Relaxed structures from a DFT study of CHCHCHCHCC adsorbed on Mo(110)

They can include metastable forms and reference structures, such as a clean host or a free molecule. Learned potentials proposed many of the starting structures, and made any amorphous part.

A slab (C6H4Mo64), relaxed in rev-vdW-DF2 with the first 32 atoms held:
74
Lattice="10.9074 0 0 -3.6358 10.2836 0 0 0 22.5" pbc="T T F"
Mo 0 0 6
Mo 2.727 0 6
Mo 5.454 0 6
Mo 8.181 0 6
Mo -0.909 2.571 6
Mo 1.818 2.571 6
Mo 4.545 2.571 6
Mo 7.272 2.571 6
Mo -1.818 5.142 6
Mo 0.909 5.142 6
Mo 3.636 5.142 6
Mo 6.363 5.142 6
Mo -2.727 7.713 6
Mo 0 7.713 6
Mo 2.727 7.713 6
Mo 5.454 7.713 6
Mo 0.909 1.285 8.226
Mo 3.636 1.285 8.226
Mo 6.363 1.285 8.226
Mo 9.089 1.285 8.226
Mo 0 3.856 8.226
Mo 2.727 3.856 8.226
Mo 5.454 3.856 8.226
Mo 8.181 3.856 8.226
Mo -0.909 6.427 8.226
Mo 1.818 6.427 8.226
Mo 4.545 6.427 8.226
Mo 7.272 6.427 8.226
Mo -1.818 8.998 8.226
Mo 0.909 8.998 8.226
Mo 3.636 8.998 8.226
Mo 6.363 8.998 8.226
Mo 1.822 2.587 10.445
Mo 7.261 2.558 10.447
Mo 0.021 7.731 10.433
Mo 5.447 7.688 10.425
Mo -0.901 10.276 10.45
Mo 4.543 10.25 10.448
Mo 5.463 0.008 10.46
Mo 4.545 2.573 10.451
Mo 9.983 2.575 10.492
Mo -1.809 5.13 10.485
Mo 3.635 5.14 10.466
Mo 6.376 5.144 10.473
Mo 0.897 5.155 10.486
Mo -2.722 7.714 10.489
Mo 2.72 7.708 10.473
Mo 7.26 10.28 10.457
Mo 1.029 1.247 12.579
Mo 3.667 1.285 12.606
Mo 6.365 1.305 12.601
Mo 9 1.341 12.639
Mo 2.765 3.859 12.593
Mo 5.435 3.872 12.627
Mo 1.814 6.416 12.602
Mo 4.572 6.448 12.591
Mo 7.239 6.462 12.647
Mo -1.751 8.965 12.635
Mo 0.894 8.99 12.597
Mo 3.645 9.011 12.58
Mo 8.064 3.915 12.715
Mo -0.907 6.465 12.663
Mo 6.399 9.039 12.689
Mo 0.033 3.785 12.784
C 10.505 0.296 13.944
C -0.507 1.654 14.247
C 8.704 5.667 14.19
C 9.318 4.345 14.423
H 8.568 3.443 14.574
C 0.144 2.671 15.003
H 8.144 6.117 15.034
C -0.345 4.004 15.056
H 1.034 2.416 15.59
H 0.209 4.76 15.615

A slab (C6H4Mo64), relaxed in rev-vdW-DF2 with the first 32 atoms held:
74
Lattice="10.9074 0 0 -3.6358 10.2836 0 0 0 22.5" pbc="T T F"
Mo 0 0 6
Mo 2.727 0 6
Mo 5.454 0 6
Mo 8.181 0 6
Mo -0.909 2.571 6
Mo 1.818 2.571 6
Mo 4.545 2.571 6
Mo 7.272 2.571 6
Mo -1.818 5.142 6
Mo 0.909 5.142 6
Mo 3.636 5.142 6
Mo 6.363 5.142 6
Mo -2.727 7.713 6
Mo 0 7.713 6
Mo 2.727 7.713 6
Mo 5.454 7.713 6
Mo 0.909 1.285 8.226
Mo 3.636 1.285 8.226
Mo 6.363 1.285 8.226
Mo 9.089 1.285 8.226
Mo 0 3.856 8.226
Mo 2.727 3.856 8.226
Mo 5.454 3.856 8.226
Mo 8.181 3.856 8.226
Mo -0.909 6.427 8.226
Mo 1.818 6.427 8.226
Mo 4.545 6.427 8.226
Mo 7.272 6.427 8.226
Mo -1.818 8.998 8.226
Mo 0.909 8.998 8.226
Mo 3.636 8.998 8.226
Mo 6.363 8.998 8.226
Mo 2.744 0.018 10.446
Mo 9.983 2.565 10.438
Mo 6.343 5.116 10.425
Mo 2.734 7.745 10.428
Mo 0.008 0.006 10.482
Mo 5.459 0.005 10.467
Mo 8.19 0.005 10.476
Mo 1.803 2.588 10.481
Mo 4.541 2.571 10.464
Mo 7.267 2.567 10.467
Mo 0.912 5.149 10.457
Mo 9.079 5.115 10.456
Mo 3.62 5.166 10.485
Mo -2.722 7.715 10.465
Mo 0.023 7.731 10.457
Mo 5.458 7.709 10.485
Mo 0.879 1.303 12.601
Mo 3.627 1.269 12.6
Mo 6.354 1.29 12.601
Mo 9.097 1.303 12.613
Mo 2.809 3.804 12.642
Mo 8.179 3.836 12.608
Mo 5.465 3.87 12.599
Mo -0.894 6.447 12.611
Mo 4.523 6.433 12.599
Mo 7.222 6.418 12.616
Mo -1.811 9.033 12.627
Mo 0.938 8.983 12.601
Mo 3.623 8.993 12.613
Mo 0.027 3.898 12.711
Mo 1.802 6.407 12.713
Mo 6.313 9.047 12.749
C 7.641 8.099 13.991
C 1.488 4.874 14.207
C -2.277 7.148 14.18
H 2.387 4.31 14.637
C -0.988 5.069 14.679
C -1.165 6.521 14.82
C 0.293 4.404 14.87
H 9.027 4.469 14.957
H -0.469 7.084 15.45
H 0.347 3.553 15.557

A slab (C6H4Mo64), relaxed in rev-vdW-DF2 with the first 32 atoms held:
74
Lattice="10.9074 0 0 -3.6358 10.2836 0 0 0 22.5" pbc="T T F"
Mo 0 0 6
Mo 2.727 0 6
Mo 5.454 0 6
Mo 8.181 0 6
Mo -0.909 2.571 6
Mo 1.818 2.571 6
Mo 4.545 2.571 6
Mo 7.272 2.571 6
Mo -1.818 5.142 6
Mo 0.909 5.142 6
Mo 3.636 5.142 6
Mo 6.363 5.142 6
Mo -2.727 7.713 6
Mo 0 7.713 6
Mo 2.727 7.713 6
Mo 5.454 7.713 6
Mo 0.909 1.285 8.226
Mo 3.636 1.285 8.226
Mo 6.363 1.285 8.226
Mo 9.089 1.285 8.226
Mo 0 3.856 8.226
Mo 2.727 3.856 8.226
Mo 5.454 3.856 8.226
Mo 8.181 3.856 8.226
Mo -0.909 6.427 8.226
Mo 1.818 6.427 8.226
Mo 4.545 6.427 8.226
Mo 7.272 6.427 8.226
Mo -1.818 8.998 8.226
Mo 0.909 8.998 8.226
Mo 3.636 8.998 8.226
Mo 6.363 8.998 8.226
Mo 0.005 0.014 10.446
Mo 8.2 0.012 10.447
Mo 0.89 5.108 10.448
Mo 2.71 7.695 10.45
Mo -0.913 2.588 10.463
Mo 1.823 2.567 10.466
Mo 4.545 2.57 10.454
Mo 7.27 2.578 10.462
Mo 3.621 5.136 10.453
Mo 9.081 5.145 10.459
Mo 6.358 5.155 10.467
Mo -2.726 7.71 10.45
Mo 0.001 7.7 10.465
Mo 5.428 7.731 10.481
Mo -0.911 10.278 10.457
Mo 1.834 10.275 10.493
Mo 9.037 1.246 12.628
Mo 0.928 1.284 12.583
Mo 3.617 1.305 12.626
Mo 6.291 1.361 12.603
Mo 2.743 3.839 12.602
Mo 8.169 3.836 12.615
Mo -0.001 3.865 12.58
Mo 5.444 3.859 12.614
Mo -0.938 6.438 12.599
Mo 1.826 6.414 12.605
Mo 7.34 6.373 12.633
Mo -1.823 8.993 12.615
Mo 6.457 8.953 12.627
Mo 4.597 6.415 12.7
Mo 0.824 9.047 12.728
Mo 3.618 9.097 12.734
C 2.089 8.091 13.985
C 5.084 9.8 14.148
C 3.29 7.441 14.185
H 8.825 0.571 14.59
C 5.926 8.868 14.841
C 4.351 6.845 14.927
C 5.655 7.447 14.93
H 6.437 6.857 15.427
H 4.191 5.943 15.523
H 6.736 9.237 15.484

A slab (C6H4Mo64), relaxed in rev-vdW-DF2 with the first 32 atoms held:
74
Lattice="10.9074 0 0 -3.6358 10.2836 0 0 0 22.5" pbc="T T F"
Mo 0 0 6
Mo 2.727 0 6
Mo 5.454 0 6
Mo 8.181 0 6
Mo -0.909 2.571 6
Mo 1.818 2.571 6
Mo 4.545 2.571 6
Mo 7.272 2.571 6
Mo -1.818 5.142 6
Mo 0.909 5.142 6
Mo 3.636 5.142 6
Mo 6.363 5.142 6
Mo -2.727 7.713 6
Mo 0 7.713 6
Mo 2.727 7.713 6
Mo 5.454 7.713 6
Mo 0.909 1.285 8.226
Mo 3.636 1.285 8.226
Mo 6.363 1.285 8.226
Mo 9.089 1.285 8.226
Mo 0 3.856 8.226
Mo 2.727 3.856 8.226
Mo 5.454 3.856 8.226
Mo 8.181 3.856 8.226
Mo -0.909 6.427 8.226
Mo 1.818 6.427 8.226
Mo 4.545 6.427 8.226
Mo 7.272 6.427 8.226
Mo -1.818 8.998 8.226
Mo 0.909 8.998 8.226
Mo 3.636 8.998 8.226
Mo 6.363 8.998 8.226
Mo 0.016 0.016 10.443
Mo 4.536 2.548 10.43
Mo 3.626 5.113 10.439
Mo -1.808 5.163 10.431
Mo 1.822 10.276 10.448
Mo 8.183 0.002 10.485
Mo -0.907 2.57 10.461
Mo 1.814 2.573 10.464
Mo 7.256 2.581 10.477
Mo 6.358 5.146 10.502
Mo 0.911 5.15 10.455
Mo 0.004 7.721 10.456
Mo 2.736 7.713 10.478
Mo 5.463 7.706 10.479
Mo 8.171 7.723 10.472
Mo -0.913 10.275 10.466
Mo 0.907 1.268 12.597
Mo 3.639 1.302 12.579
Mo 9.153 1.258 12.608
Mo 8.275 3.795 12.635
Mo 0.007 3.854 12.606
Mo 2.73 3.872 12.592
Mo -0.885 6.424 12.603
Mo 1.79 6.442 12.599
Mo 4.463 6.48 12.63
Mo -1.781 8.995 12.593
Mo 0.916 9.025 12.613
Mo 6.37 9.017 12.635
Mo 6.382 1.357 12.664
Mo 5.368 3.865 12.674
Mo 3.549 9.115 12.723
Mo 7.373 6.394 12.776
C 4.855 8.182 13.968
C 6.934 3.007 14.151
C 5.842 7.236 14.2
C 6.685 4.449 14.296
H 5.5 4.786 14.32
C 7.371 5.487 15.038
H 6.952 2.384 15.063
C 6.875 6.808 15.086
H 8.255 5.222 15.623
H 7.385 7.539 15.722

A slab (C6H4Mo64), relaxed in rev-vdW-DF2 with the first 32 atoms held:
74
Lattice="10.9074 0 0 -3.6358 10.2836 0 0 0 22.5" pbc="T T F"
Mo 0 0 6
Mo 2.727 0 6
Mo 5.454 0 6
Mo 8.181 0 6
Mo -0.909 2.571 6
Mo 1.818 2.571 6
Mo 4.545 2.571 6
Mo 7.272 2.571 6
Mo -1.818 5.142 6
Mo 0.909 5.142 6
Mo 3.636 5.142 6
Mo 6.363 5.142 6
Mo -2.727 7.713 6
Mo 0 7.713 6
Mo 2.727 7.713 6
Mo 5.454 7.713 6
Mo 0.909 1.285 8.226
Mo 3.636 1.285 8.226
Mo 6.363 1.285 8.226
Mo 9.089 1.285 8.226
Mo 0 3.856 8.226
Mo 2.727 3.856 8.226
Mo 5.454 3.856 8.226
Mo 8.181 3.856 8.226
Mo -0.909 6.427 8.226
Mo 1.818 6.427 8.226
Mo 4.545 6.427 8.226
Mo 7.272 6.427 8.226
Mo -1.818 8.998 8.226
Mo 0.909 8.998 8.226
Mo 3.636 8.998 8.226
Mo 6.363 8.998 8.226
Mo 1.838 2.584 10.446
Mo 4.55 2.585 10.446
Mo 5.435 7.68 10.449
Mo 7.256 10.266 10.449
Mo 2.702 0.019 10.481
Mo -0.892 2.562 10.493
Mo 7.27 2.566 10.457
Mo -1.817 5.141 10.454
Mo 0.907 5.149 10.462
Mo 6.368 5.138 10.466
Mo 3.632 5.16 10.463
Mo -0.004 7.726 10.467
Mo 2.719 7.716 10.459
Mo 8.166 7.707 10.453
Mo 1.819 10.281 10.451
Mo 4.546 10.271 10.465
Mo 3.731 1.241 12.628
Mo 6.358 1.281 12.615
Mo 2.675 3.818 12.627
Mo -0.071 3.933 12.603
Mo 5.473 3.855 12.584
Mo 8.162 3.876 12.626
Mo -0.919 6.43 12.614
Mo 1.806 6.408 12.615
Mo 4.545 6.436 12.579
Mo 7.289 6.411 12.602
Mo 0.978 8.946 12.633
Mo 3.608 9.009 12.599
Mo 6.372 8.986 12.606
Mo 9.006 1.334 12.728
Mo 0.892 1.386 12.733
Mo -1.765 8.987 12.698
C 10.274 0.38 13.986
C 2.357 2.092 14.147
C -3.068 10.013 14.185
H 2.461 3.147 14.588
C 3.201 1.162 14.841
C -2.004 9.419 14.924
C -0.701 10.024 14.926
H 0.082 9.436 15.423
H 4.009 1.534 15.483
H -2.162 8.516 15.521
